Relaxed crystal structures

FeCl2 (C2/m), relaxed in r2SCAN+U+rVV10:
{"group": "C2/m", "cell": {"a": 6.283, "b": 3.542, "c": 5.809, "beta": 90.02}, "sites": [["Fe", "2a", 0, 0, 0], ["Cl", "4i", 0.3343, 0, 0.7622]]}

Rb3FeCl5 (Cmcm), relaxed in r2SCAN+rVV10:
{"group": "Cmcm", "cell": {"a": 15.145, "b": 11.445, "c": 5.71}, "sites": [["Fe", "4a", 0, 0, 0], ["Rb", "4c", 0, 0.6297, 0.25], ["Rb", "8g", 0.2375, 0.132, 0.25], ["Cl", "4c", 0, 0.1623, 0.25], ["Cl", "8g", 0.1139, 0.8978, 0.25], ["Cl", "8g", 0.3568, 0.8922, 0.25]]}

Tl3FeCl5 (Cmcm), relaxed in r2SCAN+U+rVV10:
{"group": "Cmcm", "cell": {"a": 14.581, "b": 11.265, "c": 5.713}, "sites": [["Fe", "4a", 0, 0, 0], ["Tl", "4c", 0, 0.62, 0.25], ["Tl", "8g", 0.2469, 0.1315, 0.25], ["Cl", "4c", 0, 0.1668, 0.25], ["Cl", "8g", 0.1214, 0.9018, 0.25], ["Cl", "8g", 0.3638, 0.9061, 0.25]]}

Cs2FeCl4 (Imma), relaxed in r2SCAN+U+rVV10:
{"group": "Imma", "cell": {"a": 7.483, "b": 5.763, "c": 20.143}, "sites": [["Fe", "4a", 0, 0, 0], ["Cs", "4e", 0, 0.25, 0.797], ["Cs", "4e", 0, 0.25, 0.3966], ["Cl", "4e", 0, 0.25, 0.0953], ["Cl", "8i", 0.2389, 0.25, 0.9475], ["Cl", "4c", 0.25, 0.25, 0.25]]}

Cs7Fe2Cl11 (C2/m), relaxed in r2SCAN+U+rVV10:
{"group": "C2/m", "cell": {"a": 16.987, "b": 5.849, "c": 12.73, "beta": 94.25}, "sites": [["Fe", "4e", 0.25, 0.25, 0], ["Cs", "2a", 0, 0, 0], ["Cs", "4i", 0.5808, 0, 0.7564], ["Cs", "4i", 0.663, 0, 0.3119], ["Cs", "4i", 0.8869, 0, 0.464], ["Cl", "4i", 0.7894, 0, 0.8646], ["Cl", "4i", 0.8233, 0, 0.1358], ["Cl", "4i", 0.6288, 0, 0.0238], ["Cl", "4i", 0.9692, 0, 0.7228], ["Cl", "4i", 0.7225, 0, 0.5906], ["Cl", "2d", 0, 0.5, 0.5]]}

Cs3FeCl5 (Cmcm), relaxed in r2SCAN+rVV10:
{"group": "Cmcm", "cell": {"a": 15.617, "b": 11.987, "c": 5.853}, "sites": [["Fe", "4a", 0, 0, 0], ["Cs", "4c", 0, 0.6319, 0.25], ["Cs", "8g", 0.2377, 0.1335, 0.25], ["Cl", "4c", 0, 0.1554, 0.25], ["Cl", "8g", 0.109, 0.9037, 0.25], ["Cl", "8g", 0.3591, 0.8918, 0.25]]}

Fr3FeCl5 (Cmcm), relaxed in r2SCAN+U+rVV10:
{"group": "Cmcm", "cell": {"a": 15.889, "b": 12.224, "c": 5.963}, "sites": [["Fe", "4a", 0, 0, 0], ["Fr", "4c", 0, 0.6319, 0.25], ["Fr", "8g", 0.2377, 0.1336, 0.25], ["Cl", "4c", 0, 0.1533, 0.25], ["Cl", "8g", 0.1076, 0.9058, 0.25], ["Cl", "8g", 0.3595, 0.8921, 0.25]]}

Fr7Fe2Cl11 (C2/m), relaxed in r2SCAN+U+rVV10:
{"group": "C2/m", "cell": {"a": 20.246, "b": 5.89, "c": 12.035, "beta": 113.55}, "sites": [["Fe", "4e", 0.25, 0.25, 0], ["Fr", "2d", 0, 0.5, 0.5], ["Fr", "4i", 0.8435, 0, 0.7375], ["Fr", "4i", 0.836, 0, 0.3837], ["Fr", "4i", 0.52, 0, 0.8449], ["Cl", "2a", 0, 0, 0], ["Cl", "4i", 0.8503, 0, 0.0715], ["Cl", "4i", 0.6901, 0, 0.8122], ["Cl", "4i", 0.6877, 0, 0.1017], ["Cl", "4i", 0.007, 0, 0.3464], ["Cl", "4i", 0.6651, 0, 0.4427]]}
